Relaxed crystal structures

Nb4Sn3 (I4/mmm), relaxed in r2SCAN:
{"group": "I4/mmm", "cell": {"a": 3.606, "c": 21.122}, "sites": [["Nb", "4e", 0, 0, 0.1397], ["Nb", "4e", 0, 0, 0.4287], ["Sn", "2a", 0, 0, 0], ["Sn", "4e", 0, 0, 0.2905]]}

Nb4Sn3 (I-43d), relaxed in r2SCAN:
{"group": "I-43d", "cell": {"a": 8.286}, "sites": [["Nb", "16c", 0.0834, 0.0834, 0.0834], ["Sn", "12a", 0.375, 0, 0.25]]}

Nb10Sn3Ge3 (Fmm2), relaxed in r2SCAN:
{"group": "Fmm2", "cell": {"a": 5.177, "b": 14.948, "c": 14.825}, "sites": [["Nb", "8c", 0, 0.1031, 0], ["Nb", "8c", 0, 0.1022, 0.3596], ["Nb", "8c", 0, 0.1704, 0.7885], ["Nb", "8c", 0, 0.1767, 0.5749], ["Nb", "8d", 0.2483, 0, 0.6891], ["Sn", "4a", 0, 0, 0.5175], ["Sn", "8c", 0, 0.1692, 0.1813], ["Ge", "4a", 0, 0, 0.8511], ["Ge", "8b", 0.25, 0.25, 0.4303]]}

Ti6AlSn (P21/m), relaxed in r2SCAN:
{"group": "P2_1/m", "cell": {"a": 6.007, "b": 4.691, "c": 9.884, "beta": 92.2}, "sites": [["Ti", "2e", 0.0073, 0.25, 0.156], ["Ti", "2e", 0.2385, 0.25, 0.4162], ["Ti", "2e", 0.2693, 0.25, 0.9061], ["Ti", "2e", 0.5157, 0.25, 0.648], ["Ti", "2e", 0.7701, 0.25, 0.9098], ["Ti", "2e", 0.774, 0.25, 0.4124], ["Al", "2e", 0.0044, 0.25, 0.6673], ["Sn", "2e", 0.4985, 0.25, 0.1683]]}

Ti6AlSn (P21/m), no spin, relaxed in r2SCAN:
{"group": "P2_1/m", "cell": {"a": 5.88, "b": 4.691, "c": 9.991, "beta": 91.47}, "sites": [["Ti", "2e", -0.0001, 0.25, 0.1665], ["Ti", "2e", 0.2411, 0.25, 0.4183], ["Ti", "2e", 0.2626, 0.25, 0.9076], ["Ti", "2e", 0.5098, 0.25, 0.6603], ["Ti", "2e", 0.7741, 0.25, 0.9112], ["Ti", "2e", 0.7622, 0.25, 0.4155], ["Al", "2e", 0.0043, 0.25, 0.6665], ["Sn", "2e", 0.4952, 0.25, 0.1658]]}
